Relaxed point defects in Bi2Ga4O9 (Pbam)

Each is one defect in a periodic cell, named by the atoms that it adds and removes. Nearby atoms may have rearranged, and its site needn't be the most stable one. Unless it was free, the lattice is the bulk crystal's, which may come from another functional.

Ga in place of one O atom (Bi8Ga17O35, charge +2, atomic moments summing to 0.8 μB), loosely relaxed in r2SCAN:
60
Lattice="7.9643 0 5.9055 -7.9643 0 5.9055 0 -8.3118 5.9055" pbc="T T T"
Ga -0.137 -0.09 1.656
Ga 1.214 -2.811 3.066
O -1.174 -0.753 3.087
O 0.102 -4.208 3.602
O -3.29 -2.234 4.429
O 1.031 -1.671 4.508
Bi -1.57 -2.527 5.708
O -2.772 -4.721 5.844
O 2.667 -3.714 5.863
Bi 2.67 -1.408 5.922
O 6.929 -0.554 5.927
Bi 0.546 -4.782 5.972
Bi -5.357 -1.55 6.047
O -1.112 -0.424 5.953
O -1.034 -6.611 7.317
O 3.203 -6.103 7.293
O 5.017 -2.508 7.285
O -3.034 -2.409 7.281
O 1.071 -1.697 7.342
Ga -3.933 -4.187 7.404
Ga 3.959 -4.25 7.378
O -7.066 -1.825 7.404
O 3.957 -0.056 8.09
O 0.126 -4.236 8.396
Ga 5.053 -1.35 8.736
O 1.023 -7.551 8.801
Ga -1.137 -5.511 8.835
O -2.846 -4.862 8.831
O 5.135 -4.848 8.847
O 2.89 -3.537 8.789
Ga 1.214 -2.791 8.831
Ga -2.821 -1.397 8.837
O -1.107 -0.705 8.82
O -4.229 -0.275 8.785
Ga 2.811 -7.044 8.858
O -5.06 -3.514 8.855
Ga 3.969 -4.199 10.235
Ga -0.039 -0.046 10.238
Ga 0.063 -8.27 10.328
O -4.647 -6.219 10.341
O 3.012 -5.954 10.346
Ga -4.004 -4.252 10.269
O -0.901 -6.486 10.399
O -2.964 -2.451 10.365
O 1.03 -1.747 10.386
O 6.997 -6.604 10.452
Ga -5.758 -6.882 11.745
O 1.288 -7.751 11.827
Bi 5.304 -6.921 11.823
Bi 1.418 -5.581 11.771
O -2.804 -4.69 11.774
O 2.803 -3.671 11.778
Bi -1.4 -2.804 11.763
Bi -2.459 -6.85 11.885
O 2.99 -5.865 13.206
O -0.826 -6.441 13.279
Ga 0.092 -8.294 13.352
Ga 2.879 -7.041 14.631
O 1.125 -7.589 14.829
Ga -1.113 -5.497 14.856

Ga in place of one O atom (Bi8Ga17O35, charge +4, atomic moments summing to 0.7 μB), loosely relaxed in r2SCAN:
60
Lattice="7.9643 0 5.9055 -7.9643 0 5.9055 0 -8.3118 5.9055" pbc="T T T"
Ga -0.095 -0.107 1.332
Ga 1.129 -2.829 2.883
O -1.003 -0.682 2.904
Ga -2.746 -1.357 3.005
O -3.939 -0.061 3.385
O 4.251 -0.015 3.645
O -2.874 -2.584 4.407
O 0.992 -1.728 4.392
Ga -0.127 -0.132 4.49
Bi 1.246 -5.607 5.676
Bi 2.621 -1.407 5.757
O 6.711 -0.629 5.82
O -2.855 -4.778 5.913
O 2.753 -3.633 5.914
Bi -5.291 -1.389 5.893
O -1.29 -0.633 5.913
Bi -1.458 -2.826 6.014
O 1.024 -1.732 7.207
O -0.889 -6.615 7.293
Ga 3.955 -4.019 7.363
O -3.068 -2.433 7.382
O 5.001 -2.42 7.394
O -6.802 -1.545 7.427
Ga -0.01 -0.05 7.387
O 2.493 -5.944 7.508
Ga -4.068 -4.221 7.451
Ga 3.822 -6.827 8.649
Ga -1.284 -5.637 8.826
O 4.859 -5.156 8.814
O 0.069 -4.229 8.835
Ga 0.999 -2.493 8.835
O -0.922 -1.017 8.826
Ga -5.117 -7.051 8.897
Ga 1.671 -5.105 8.926
O -2.943 -4.963 8.857
O -5.138 -3.525 8.889
O 2.736 -3.506 8.868
Ga -2.726 -1.466 8.949
O 2.711 -5.906 10.21
Ga -0.001 -0.031 10.25
O -0.716 -6.588 10.302
O 6.919 -6.597 10.296
Ga -4.023 -4.224 10.308
O -4.965 -5.973 10.434
Ga 3.953 -4.142 10.392
O -2.947 -2.584 10.408
O 1.005 -1.744 10.474
Bi -2.676 -6.973 11.724
O -6.823 -7.753 11.756
O 1.161 -7.827 11.752
Bi 5.36 -6.987 11.777
O 2.756 -3.607 11.83
O -2.842 -4.764 11.9
Bi -1.394 -2.866 11.852
Bi 1.233 -5.686 12.055
O -0.987 -6.648 13.171
O 2.997 -6.03 13.24
O -0.163 -4.085 14.331
O 1.073 -7.6 14.73
Ga -1.2 -5.538 14.659

Ga in place of one O atom (Bi8Ga17O35, charge -2, atomic moments summing to 0.6 μB), loosely relaxed in r2SCAN:
60
Lattice="7.9643 0 5.9055 -7.9643 0 5.9055 0 -8.3118 5.9055" pbc="T T T"
Ga -0.046 -0.122 1.525
Ga 1.145 -2.791 3.006
O -1.043 -0.955 2.977
O 0.125 -4.238 3.388
Ga -0.046 -0.109 4.433
O -3.21 -2.214 4.537
O 1.084 -1.715 4.527
Bi 2.796 -1.359 5.823
O 6.834 -0.678 5.808
O -2.838 -4.771 5.913
O 2.809 -3.553 5.89
Bi 1.311 -5.525 5.955
Bi -1.26 -2.871 6.045
Bi -5.169 -1.38 6.055
O -1.101 -0.632 6.085
O 4.977 -2.405 7.234
O 2.969 -5.856 7.349
O -3.055 -2.442 7.328
O -6.939 -1.811 7.329
O -1.254 -6.873 7.373
Ga -4.072 -4.188 7.394
Ga 4.045 -4.139 7.387
O 1.401 -1.414 7.396
Ga -0.39 -3.811 8.632
Ga 2.748 -6.966 8.836
Ga -5.108 -6.872 8.809
O -3.233 -5.207 8.825
O 3.052 -3.389 8.816
Ga -2.727 -1.371 8.834
Ga 5.102 -1.376 8.817
O 1.007 -7.593 8.875
Ga -1.463 -5.796 8.885
O 5.136 -4.859 8.859
O -5.079 -3.403 8.856
Ga 1.449 -2.543 8.888
O -1.004 -0.68 8.873
O 2.973 -5.85 10.319
Ga -4.06 -4.218 10.282
Ga 4.051 -4.071 10.287
O -3 -2.472 10.327
O -1.3 -6.894 10.374
O 6.94 -6.593 10.442
O 1.402 -1.413 10.352
O -5.057 -5.945 10.453
Bi 1.313 -5.503 11.641
O 1.169 -7.656 11.72
Bi 5.28 -6.989 11.741
Bi -1.289 -2.862 11.653
O -2.815 -4.79 11.761
O 2.787 -3.548 11.774
O -6.822 -7.685 11.944
Bi -2.634 -6.982 12.02
O -0.95 -6.48 13.237
O 2.797 -5.826 13.151
Ga 0.131 -8.243 13.342
O 4.044 -8.217 14.349
O -3.925 -8.274 14.689
O 1.06 -7.379 14.793
Ga -1.104 -5.504 14.831
Ga 0.096 -8.263 16.235

Ga in place of one Bi atom (Bi7Ga17O36, charge -2), loosely relaxed in r2SCAN:
60
Lattice="7.9643 0 5.9055 -7.9643 0 5.9055 0 -8.3118 5.9055" pbc="T T T"
Ga 1.155 -2.835 2.917
O -1.055 -0.783 2.917
O 3.932 -0.053 3.273
O -2.984 -2.382 4.443
Ga -0.019 -0.014 4.365
O 0.982 -1.784 4.453
Ga 1.531 -5.644 5.883
O -2.853 -4.703 5.883
O 2.909 -3.59 5.884
Bi -1.392 -2.766 5.883
Bi 2.606 -1.466 5.884
Bi -5.4 -1.327 5.889
O -1.184 -0.598 5.882
O 6.76 -0.56 5.882
O 3.146 -6.011 7.281
O 5.037 -2.48 7.307
O -2.981 -2.383 7.324
O 0.984 -1.782 7.313
O -6.916 -1.683 7.345
Ga -0.005 -8.245 7.386
O -1.128 -6.621 7.368
Ga 3.989 -4.216 7.395
Ga -4.018 -4.127 7.398
Ga -0.018 -0.011 7.396
O 3.917 -0.062 8.493
Ga -5.157 -6.945 8.833
Ga 2.81 -6.947 8.838
O -2.898 -4.858 8.793
O 2.898 -3.424 8.808
Ga 5.163 -1.363 8.785
O -1.048 -0.787 8.847
O 1.05 -7.528 8.853
Ga -1.177 -5.512 8.856
O 5.068 -4.856 8.879
O -5.065 -3.42 8.864
Ga 1.156 -2.83 8.851
Ga -2.795 -1.363 8.888
O -0.034 -4.147 9.283
O -1.095 -6.643 10.341
O 6.836 -6.62 10.299
Ga -3.977 -4.213 10.279
Ga 3.947 -4.128 10.273
O 1.054 -1.679 10.327
O -4.821 -6.011 10.392
O 2.925 -5.847 10.355
O -2.925 -2.482 10.364
O -6.787 -7.758 11.788
O 1.152 -7.743 11.786
Bi -2.703 -6.914 11.784
Bi 5.317 -6.912 11.783
Bi 1.34 -5.549 11.788
O -2.721 -4.756 11.788
O 2.75 -3.556 11.788
Bi -1.344 -2.774 11.79
O -1.099 -6.647 13.23
O 2.922 -5.843 13.222
O -0.028 -4.155 14.289
O 1.046 -7.521 14.721
Ga -1.178 -5.515 14.712
Ga -0.003 -8.247 16.189

Ga in place of one Bi atom (Bi7Ga17O36, charge -1, atomic moments summing to 0.7 μB), loosely relaxed in r2SCAN:
60
Lattice="7.9643 0 5.9055 -7.9643 0 5.9055 0 -8.3118 5.9055" pbc="T T T"
Ga 1.15 -2.814 2.888
O -1.068 -0.761 2.904
O 3.944 -0.045 3.299
O -2.999 -2.373 4.439
O 0.95 -1.801 4.446
Ga -0.018 -0.025 4.36
Ga 1.804 -5.825 5.881
O -2.869 -4.681 5.884
O 2.809 -3.711 5.884
Bi -1.423 -2.751 5.886
Bi 2.554 -1.521 5.884
Bi -5.371 -1.358 5.884
O -1.191 -0.586 5.883
O 6.788 -0.536 5.883
O -1.07 -6.551 7.344
O 3.106 -6.026 7.298
O 5.014 -2.486 7.294
O -3.004 -2.372 7.326
O 0.952 -1.804 7.319
O -6.905 -1.642 7.332
Ga -0.006 -8.22 7.389
Ga 3.993 -4.209 7.399
Ga -4.035 -4.131 7.403
Ga -0.015 -0.027 7.404
O 3.931 -0.054 8.465
Ga -5.161 -6.968 8.792
O -2.919 -4.88 8.799
O 2.891 -3.426 8.803
Ga 5.159 -1.363 8.771
O 1.046 -7.528 8.861
Ga 2.803 -6.971 8.878
Ga -1.182 -5.495 8.866
O 5.047 -4.882 8.871
O -5.076 -3.422 8.869
Ga 1.154 -2.818 8.876
Ga -2.803 -1.366 8.901
O -1.065 -0.766 8.86
O -0.049 -4.125 9.286
O -1.072 -6.636 10.344
O 6.897 -6.553 10.325
Ga -3.973 -4.205 10.274
Ga 3.935 -4.132 10.268
O 1.064 -1.644 10.336
O -4.856 -6.027 10.374
O 2.918 -5.84 10.36
O -2.949 -2.486 10.377
O 1.171 -7.775 11.786
O -6.773 -7.679 11.787
Bi -2.634 -6.931 11.788
Bi 5.353 -6.891 11.785
Bi 1.322 -5.565 11.785
O -2.741 -4.758 11.789
O 2.736 -3.548 11.787
Bi -1.349 -2.765 11.791
O -1.073 -6.64 13.231
O 2.916 -5.839 13.217
O -0.045 -4.128 14.29
O 1.046 -7.526 14.714
Ga -1.181 -5.498 14.707
Ga -0.004 -8.227 16.185

Bi in place of one O atom (Bi9Ga16O35, charge +1), loosely relaxed in r2SCAN:
60
Lattice="7.9643 0 5.9055 -7.9643 0 5.9055 0 -8.3118 5.9055" pbc="T T T"
Ga -0.029 -0.01 1.472
O -1.102 -0.759 2.937
Ga -0.053 -0.042 4.42
O -3.041 -2.351 4.531
O 0.983 -1.795 4.459
Bi 2.672 -1.373 5.729
O 6.846 -0.611 5.796
Bi 1.382 -5.466 5.897
O -2.82 -4.727 5.868
O 2.839 -3.542 5.896
Bi -1.353 -2.788 5.903
O -1.155 -0.645 5.995
Bi -5.244 -1.343 6.06
O -1.364 -6.824 7.286
O 4.933 -2.356 7.309
O -6.927 -1.697 7.328
O 1.295 -1.466 7.342
O 2.926 -5.839 7.384
Ga -3.919 -4.156 7.424
Ga 3.969 -4.117 7.445
O -2.887 -2.453 7.387
Ga -2.3 -6.745 8.845
Ga -6.733 -2.814 8.815
O 4.071 -8.25 8.911
O -3.703 -8.017 8.869
O 1.009 -7.589 8.868
Ga 2.747 -6.963 8.886
Ga -5.209 -6.854 8.873
O -2.684 -4.884 8.871
O 5.067 -4.847 8.883
Bi -0.152 -4.677 8.894
O -4.984 -3.437 8.877
O 2.881 -3.388 8.865
Ga 1.241 -2.493 8.869
Ga 5.15 -1.417 8.872
Ga -2.684 -1.337 8.889
O -0.938 -0.735 8.873
Ga -3.893 -4.154 10.328
Ga 3.936 -4.115 10.308
O 1.373 -1.389 10.331
O -1.38 -6.852 10.416
O 7.031 -6.46 10.37
O -4.867 -5.887 10.415
O 2.91 -5.831 10.375
O -2.871 -2.467 10.37
Bi 5.276 -6.91 11.493
O 1.147 -7.67 11.72
O -6.791 -7.626 11.891
Bi 1.359 -5.492 11.896
O -2.792 -4.746 11.884
O 2.811 -3.523 11.859
Bi -1.321 -2.771 11.88
Bi -2.733 -6.941 12.081
O -1.005 -6.574 13.246
O 3.11 -5.902 13.23
Ga 0.056 -8.257 13.297
O 0.032 -4.119 14.345
O 1.046 -7.378 14.738
Ga -1.144 -5.442 14.722
Ga 0.089 -8.215 16.219

Bi in place of one O atom (Bi9Ga16O35, charge +5), loosely relaxed in r2SCAN:
60
Lattice="7.9643 0 5.9055 -7.9643 0 5.9055 0 -8.3118 5.9055" pbc="T T T"
Ga -0.239 -0.129 1.714
Ga 1.03 -2.953 3.178
O -1.245 -0.651 3.158
O -0.081 -4.199 3.89
Ga 0.087 -0.024 4.405
O -3.09 -2.452 4.472
O 1.053 -1.696 4.527
O -2.677 -4.776 5.827
Bi -1.488 -2.649 5.837
O 2.695 -3.542 5.877
Bi 2.684 -1.316 5.883
O 6.997 -0.508 5.927
O -1.17 -0.382 5.944
Bi 0.959 -4.919 6.175
Bi -5.641 -1.941 6.377
O 2.759 -5.881 7.175
O -0.949 -6.606 7.316
O -3.103 -2.49 7.256
O 4.899 -2.248 7.323
Ga -3.877 -4.295 7.367
Ga 3.964 -4.084 7.374
O 1.155 -1.692 7.352
Ga 0.112 -0.069 7.416
O -7.486 -2.147 7.479
O 0.154 -4.19 8.244
O 1.14 -7.798 8.719
Ga 2.815 -6.993 8.733
O 5.096 -4.934 8.7
O -5.185 -3.454 8.675
Ga -2.9 -1.309 8.678
O -1.103 -0.864 8.727
Ga -1.143 -5.438 8.763
O 2.904 -3.521 8.835
O -2.888 -4.875 8.892
Ga 1.239 -2.756 8.862
Ga 4.998 -1.301 8.95
Ga 6.83 -5.475 9.016
O -4.034 -8.144 9.389
Ga -0.12 -0.157 10.145
Ga 4.065 -4.247 10.185
Ga -4.083 -4.058 10.198
O 6.921 -6.76 10.338
O -0.711 -6.38 10.331
O 3.085 -6.047 10.278
O -5.209 -5.771 10.278
O -3.174 -2.241 10.292
O 0.965 -1.818 10.461
Bi -4.805 -7.48 11.501
Bi 1.461 -5.631 11.663
O -2.892 -4.569 11.743
O 2.88 -3.839 11.726
Bi -1.52 -2.675 11.738
O 1.248 -7.774 11.8
Bi 5.391 -6.943 11.803
Bi -2.112 -6.643 11.889
O 3.083 -5.998 13.106
O -0.643 -6.333 13.306
O -3.925 -8.199 13.986
Ga 2.724 -6.88 14.627
O 1.09 -7.668 14.828

Bi in place of one O atom (Bi9Ga16O35, charge -1), loosely relaxed in r2SCAN:
60
Lattice="7.9643 0 5.9055 -7.9643 0 5.9055 0 -8.3118 5.9055" pbc="T T T"
Ga -0.044 -0.096 1.494
O -0.064 -4.09 2.991
Ga 1.132 -2.765 2.956
O -1.035 -0.926 2.955
Ga -0.041 -0.09 4.41
O 1.05 -1.732 4.505
O -3.047 -2.335 4.55
Bi 2.777 -1.351 5.743
O 6.826 -0.638 5.771
O -2.845 -4.78 5.927
O 2.78 -3.525 5.933
Bi 1.287 -5.499 6
Bi -1.362 -2.802 5.959
O -1.137 -0.631 6.039
Bi -5.195 -1.359 6.073
O -1.314 -6.897 7.314
O -3.081 -2.419 7.325
O 4.933 -2.349 7.252
O -6.924 -1.744 7.306
O 2.933 -5.834 7.369
Ga -4.096 -4.183 7.396
Ga 4.031 -4.138 7.398
O 1.378 -1.387 7.361
O -3.909 -8.207 8.828
Bi -0.425 -3.788 8.831
O 0.975 -7.567 8.855
Ga 2.72 -6.952 8.852
Ga -5.132 -6.849 8.855
Ga -1.621 -5.991 8.855
O -3.261 -5.176 8.851
O 5.069 -4.943 8.855
O -5.11 -3.409 8.854
O 3.138 -3.326 8.854
Ga 1.617 -2.408 8.857
Ga -2.745 -1.364 8.851
Ga 5.128 -1.383 8.852
O -1.044 -0.609 8.858
O 2.932 -5.838 10.338
Ga -4.096 -4.183 10.31
Ga 4.031 -4.138 10.31
O -1.308 -6.887 10.401
O 6.978 -6.512 10.426
O -3.077 -2.422 10.375
O 1.374 -1.397 10.357
O -5.111 -5.877 10.467
Bi 5.274 -6.977 11.604
O 1.144 -7.654 11.7
Bi 1.291 -5.498 11.702
Bi -1.358 -2.808 11.731
O -2.842 -4.776 11.778
O 2.779 -3.528 11.776
O -6.823 -7.657 11.922
Bi -2.685 -6.966 12.015
O -0.982 -6.505 13.196
O 2.839 -5.87 13.153
Ga 0.09 -8.223 13.319
O -3.978 -8.285 14.744
O 1.045 -7.362 14.766
Ga -1.143 -5.51 14.766
Ga 0.091 -8.228 16.21

Bi in place of one O atom (Bi9Ga16O35, charge +2, atomic moments summing to 0.8 μB), loosely relaxed in r2SCAN:
60
Lattice="7.9643 0 5.9055 -7.9643 0 5.9055 0 -8.3118 5.9055" pbc="T T T"
O -1.187 -0.593 2.964
O 0.988 -1.752 4.439
O -3.031 -2.363 4.531
Bi 2.627 -1.391 5.801
O 6.841 -0.594 5.813
Bi 1.413 -5.481 5.857
O -2.813 -4.729 5.86
O 2.839 -3.556 5.891
Bi -1.35 -2.753 5.866
O -1.174 -0.6 5.948
Bi -5.254 -1.336 6.105
O -1.371 -6.799 7.262
O 4.976 -2.374 7.305
O 1.131 -1.631 7.33
Ga -0.024 -8.293 7.37
O 2.93 -5.817 7.374
Ga -3.894 -4.166 7.419
Ga 3.989 -4.118 7.436
O -2.837 -2.483 7.397
O -6.94 -1.662 7.382
Bi -0.343 -4.686 8.755
Ga -6.697 -2.819 8.828
O -3.734 -8.05 8.906
O 0.975 -7.49 8.865
Ga -5.21 -6.862 8.873
Ga -2.246 -6.908 8.862
Ga 2.747 -6.94 8.869
O -2.687 -4.956 8.872
O 5.076 -4.847 8.884
O -4.945 -3.423 8.869
O 2.924 -3.331 8.86
Ga 5.13 -1.448 8.868
Ga -2.723 -1.33 8.881
O -0.975 -0.738 8.889
Ga 1.275 -2.513 8.956
Ga -0.009 -8.304 10.339
Ga -3.881 -4.142 10.324
Ga 3.942 -4.117 10.313
O -1.262 -6.702 10.414
O 7.065 -6.455 10.366
O -4.884 -5.867 10.395
O 2.894 -5.811 10.359
O -2.87 -2.458 10.366
O 1.303 -1.444 10.417
Bi 5.293 -6.906 11.463
O 1.176 -7.702 11.782
Bi -1.307 -2.753 11.847
O -6.768 -7.636 11.884
Bi 1.394 -5.499 11.92
O -2.777 -4.728 11.873
O 2.81 -3.528 11.877
Bi -2.692 -6.909 12.058
O 3.083 -5.898 13.231
Ga 0.022 -8.291 13.315
O -0.998 -6.584 13.267
O 0.118 -4.17 14.355
O -3.955 -8.276 14.724
O 1.08 -7.48 14.734
Ga -1.131 -5.43 14.725
Ga 0.079 -8.226 16.22

Bi in place of one O atom (Bi9Ga16O35, charge +4, atomic moments summing to 0.8 μB), loosely relaxed in r2SCAN:
60
Lattice="7.9643 0 5.9055 -7.9643 0 5.9055 0 -8.3118 5.9055" pbc="T T T"
Ga -0.219 -0.205 1.681
Ga 1.225 -2.851 2.974
O -1.191 -0.821 3.149
O 0.083 -4.179 3.533
O 3.934 -0.141 3.658
O -3.5 -2.018 4.448
Ga 0.126 -0.041 4.408
O 1.152 -1.814 4.554
Bi -1.901 -2.451 5.725
Bi 2.994 -1.196 5.845
O -2.855 -4.649 5.859
Bi 0.763 -3.712 5.947
O 2.921 -3.612 5.893
Bi -5.435 -1.567 5.935
O 6.896 -0.612 5.898
O -1.052 -0.455 5.908
O 1.192 -1.817 7.248
O -0.945 -6.711 7.322
O 5.089 -2.523 7.313
O -3.32 -2.24 7.289
O 3.241 -6.192 7.356
Ga 4.077 -4.251 7.427
Ga -4.032 -4.22 7.426
O -7.122 -1.884 7.351
Ga 0.136 -0.059 7.391
O 3.918 -0.067 7.99
O 0.094 -4.148 8.299
O 1.13 -7.785 8.745
Ga 5.018 -1.324 8.713
O -1.126 -0.851 8.673
Ga -1.077 -5.508 8.751
O -2.824 -4.904 8.774
O 2.925 -3.553 8.793
Ga 1.252 -2.814 8.847
O 5.138 -4.898 8.918
O -5.028 -3.503 8.898
Ga -2.875 -1.401 8.908
Ga 2.852 -7.114 8.951
Ga -0.19 -0.179 10.127
Ga 3.861 -4.322 10.25
O -0.798 -6.5 10.33
O -4.704 -6.199 10.319
Ga -3.888 -4.247 10.258
O 7.021 -6.714 10.385
O 2.855 -5.932 10.362
O -2.879 -2.528 10.374
O 0.931 -1.81 10.363
O 1.343 -7.801 11.806
Bi -2.388 -6.874 11.802
Bi 5.4 -6.883 11.805
Bi -6.215 -6.58 11.783
Bi 1.291 -5.612 11.811
O -2.736 -4.742 11.8
O 2.726 -3.642 11.778
Bi -1.317 -2.862 11.799
O 2.886 -5.847 13.223
O -0.803 -6.508 13.276
Ga 2.851 -7.058 14.599
O 1.139 -7.736 14.844
Ga -1.081 -5.523 14.856

Bi in place of one Ga atom (Bi9Ga15O36, charge +2), loosely relaxed in r2SCAN:
60
Lattice="7.9643 0 5.9055 -7.9643 0 5.9055 0 -8.3118 5.9055" pbc="T T T"
Bi -0.001 -0.001 1.49
Ga 1.194 -2.834 3
O -1.112 -0.811 3.045
O -4.082 -0.098 3.287
O 0.021 -4.178 3.351
O -2.992 -2.438 4.489
O 1.051 -1.677 4.457
Bi -5.214 -1.444 5.72
Bi 1.402 -5.425 5.782
O 6.734 -0.609 5.801
O -2.8 -4.722 5.863
O 2.798 -3.594 5.858
Bi -1.394 -2.749 5.907
Bi 2.602 -1.404 5.915
O -1.196 -0.561 5.917
O -1.09 -6.504 7.314
O 2.937 -5.868 7.296
O -3.014 -2.377 7.3
O 5.031 -2.441 7.294
O -6.872 -1.808 7.314
O 0.991 -1.778 7.304
Ga -3.981 -4.155 7.392
Ga 3.984 -4.155 7.394
Ga -5.153 -6.968 8.843
Ga 2.899 -6.886 8.839
O -2.914 -4.894 8.818
O 5.038 -4.941 8.823
O -5.046 -3.414 8.819
O 2.932 -3.368 8.824
Ga 5.07 -1.423 8.838
Ga -2.808 -1.34 8.844
O -1.051 -0.799 8.808
O 1.117 -7.501 8.946
Ga -1.191 -5.476 8.902
Ga 1.171 -2.801 8.857
O 4.088 -8.21 9.202
O -0.01 -4.139 9.249
Ga -3.98 -4.155 10.236
Ga 3.985 -4.154 10.249
Ga 0.001 0.001 10.19
O 6.906 -6.633 10.345
O -4.995 -5.861 10.341
O -2.963 -2.451 10.34
O 1.062 -1.678 10.345
Ga 0.003 -8.31 10.39
O -1.045 -6.632 10.36
O 2.999 -5.872 10.396
Bi 5.212 -6.872 11.621
O -6.731 -7.7 11.707
Bi -1.394 -2.881 11.693
O 1.201 -7.748 11.822
Bi -2.596 -6.902 11.814
Bi 1.394 -5.563 11.811
O -2.793 -4.713 11.763
O 2.803 -3.59 11.768
O -0.991 -6.535 13.21
O 3.014 -5.927 13.207
Ga 0.002 -8.31 13.315
O 1.054 -7.513 14.715
Ga -1.165 -5.51 14.762

Bi in place of one Ga atom (Bi9Ga15O36, charge +1, atomic moments summing to 0.9 μB), loosely relaxed in r2SCAN:
60
Lattice="7.9643 0 5.9055 -7.9643 0 5.9055 0 -8.3118 5.9055" pbc="T T T"
Bi -0.001 0.001 1.508
Ga 1.199 -2.846 2.998
O -1.116 -0.887 3.139
O -4.077 -0.075 3.244
O 0.038 -4.197 3.371
O -3.033 -2.433 4.501
O 1.083 -1.676 4.451
Ga 0.003 -0.001 4.489
O 6.686 -0.613 5.703
Bi 1.399 -5.476 5.787
Bi -5.251 -1.45 5.769
O -2.798 -4.699 5.86
O 2.803 -3.593 5.865
Bi -1.405 -2.74 5.881
Bi 2.622 -1.405 5.916
O -1.196 -0.556 5.932
O -1.099 -6.395 7.279
O 2.948 -5.885 7.304
O -3 -2.389 7.303
O 5.02 -2.422 7.301
O -6.865 -1.916 7.282
O 1.004 -1.783 7.301
Ga -3.981 -4.155 7.396
Ga 3.984 -4.156 7.39
Ga 0.002 0.001 7.403
Ga -5.167 -6.959 8.842
O -2.923 -4.894 8.825
O 5.052 -4.911 8.821
O -5.037 -3.416 8.826
O 2.918 -3.396 8.821
Ga -2.793 -1.347 8.842
O -1.037 -0.807 8.794
Ga 2.891 -6.897 8.859
Ga -1.196 -5.465 8.9
Ga 1.169 -2.804 8.854
Ga 5.077 -1.412 8.858
O 1.124 -7.432 9.042
O 4.089 -8.227 9.158
O -0.029 -4.119 9.272
Ga -3.98 -4.155 10.243
O 6.904 -6.621 10.338
O -4.99 -5.851 10.334
Ga 3.984 -4.154 10.251
O -2.97 -2.46 10.33
O 1.065 -1.689 10.34
O -1.076 -6.636 10.353
O 3.035 -5.874 10.407
O -6.685 -7.697 11.611
Bi 5.251 -6.862 11.667
Bi -1.396 -2.833 11.693
O 1.2 -7.754 11.837
Bi -2.616 -6.905 11.814
Bi 1.406 -5.569 11.786
O -2.798 -4.717 11.771
O 2.8 -3.61 11.766
O -1.002 -6.53 13.207
O 3 -5.915 13.21
O 1.043 -7.506 14.699
Ga -1.164 -5.507 14.757
Ga 0.003 -8.311 16.096

F in place of one O atom (Bi8FGa16O35, charge +1), relaxed in r2SCAN:
60
Lattice="7.9643 0 5.9055 -7.9643 0 5.9055 0 -8.3118 5.9055" pbc="T T T"
Ga -0.064 -0.055 1.413
Ga 1.148 -2.809 2.895
O -1.018 -0.717 2.932
O 3.994 -0.009 3.322
O 1.015 -1.724 4.422
Ga -0.052 -0.057 4.43
O -2.884 -2.506 4.474
Bi -5.357 -1.397 5.839
Bi 2.607 -1.398 5.837
O 6.75 -0.585 5.845
Bi 1.347 -5.564 5.932
O 2.785 -3.586 5.932
O -1.215 -0.582 5.891
O -2.796 -4.714 5.956
Bi -1.388 -2.789 6.023
O -0.987 -6.629 7.326
O 2.951 -5.908 7.324
O 1.047 -1.684 7.304
O -6.894 -1.644 7.342
Ga 3.959 -4.14 7.44
O -3.011 -2.4 7.369
O 5.013 -2.421 7.377
Ga -0.002 -0.002 7.407
Ga -4.007 -4.167 7.458
O -0.019 -4.127 8.49
F 1.194 -7.513 8.848
Ga -1.182 -5.49 8.802
Ga 1.18 -2.787 8.807
O -1.058 -0.77 8.836
Ga -5.138 -6.98 8.911
Ga 3.075 -6.821 8.903
O 4.945 -5.062 8.875
O -2.933 -4.937 8.88
O -5.089 -3.434 8.875
O 2.927 -3.38 8.878
Ga -2.792 -1.373 8.911
Ga 5.192 -1.367 8.91
O -3.918 -8.299 9.226
O -0.938 -6.559 10.328
Ga -4.01 -4.165 10.31
Ga 3.972 -4.134 10.33
Ga 0.002 -0.009 10.251
O 6.976 -6.538 10.355
O -5.029 -5.87 10.41
O 2.913 -5.824 10.43
O -2.965 -2.478 10.398
O 1.003 -1.758 10.361
O 1.166 -7.751 11.746
Bi -2.585 -6.897 11.703
O -6.803 -7.751 11.795
Bi 5.379 -6.895 11.756
O -2.801 -4.714 11.844
Bi -1.395 -2.801 11.846
Bi 1.357 -5.566 11.905
O 2.791 -3.581 11.851
O -1.039 -6.616 13.205
O 2.981 -5.944 13.262
O -0.124 -4.082 14.413
O 1.074 -7.554 14.742
Ga -1.215 -5.515 14.704

F in place of one O atom (Bi8FGa16O35, charge -1), loosely relaxed in r2SCAN:
60
Lattice="7.9643 0 5.9055 -7.9643 0 5.9055 0 -8.3118 5.9055" pbc="T T T"
Ga -0.047 -0.053 1.457
Ga 1.173 -2.812 3.003
O -1.053 -0.647 2.972
O -0.163 -4.045 3.181
O 4.038 -0.079 3.759
O 1.044 -1.641 4.445
O -2.95 -2.387 4.487
Bi 1.291 -5.549 5.845
Bi 2.665 -1.331 5.845
O -2.778 -4.686 5.926
O 2.77 -3.566 5.851
Bi -5.405 -1.426 5.879
O 6.723 -0.646 5.899
O -1.148 -0.521 5.931
Bi -1.377 -2.726 6.018
O -0.933 -6.606 7.299
O -6.965 -1.772 7.343
O 1.069 -1.635 7.299
O 2.687 -5.709 7.433
Ga -4 -4.173 7.444
Ga 3.877 -4.117 7.407
O 5.067 -2.503 7.405
O -3.027 -2.359 7.393
O -0.154 -3.959 8.338
O 3.978 -0.03 8.416
F 1.287 -7.739 8.737
Ga 3.517 -6.841 8.723
Ga -5.127 -6.962 8.816
Ga -1.107 -5.474 8.796
O -2.903 -4.994 8.849
Ga 1.16 -2.758 8.767
O -1.061 -0.742 8.821
O 4.941 -5.057 8.85
O -5.069 -3.469 8.899
O 2.919 -3.311 8.886
Ga 5.177 -1.332 8.863
Ga -2.787 -1.361 8.971
O -0.444 -6.381 10.246
Ga -0.005 -8.262 10.325
O 2.999 -5.856 10.325
Ga -3.966 -4.263 10.32
Ga 3.981 -4.123 10.313
Ga -0.044 -0.023 10.282
O 6.875 -6.631 10.362
O -4.988 -5.988 10.416
O -2.859 -2.598 10.373
O 0.953 -1.795 10.372
Bi 1.337 -5.589 11.681
O -6.842 -7.777 11.801
O 1.256 -7.741 11.793
O 2.819 -3.559 11.821
Bi 5.312 -6.913 11.85
O -2.871 -4.773 11.903
Bi -1.377 -2.867 11.866
Bi -2.787 -7.024 11.999
O -0.92 -6.504 13.19
O 2.955 -5.868 13.218
Ga 0.045 -8.259 13.327
O 1.084 -7.559 14.803
Ga -1.201 -5.529 14.755
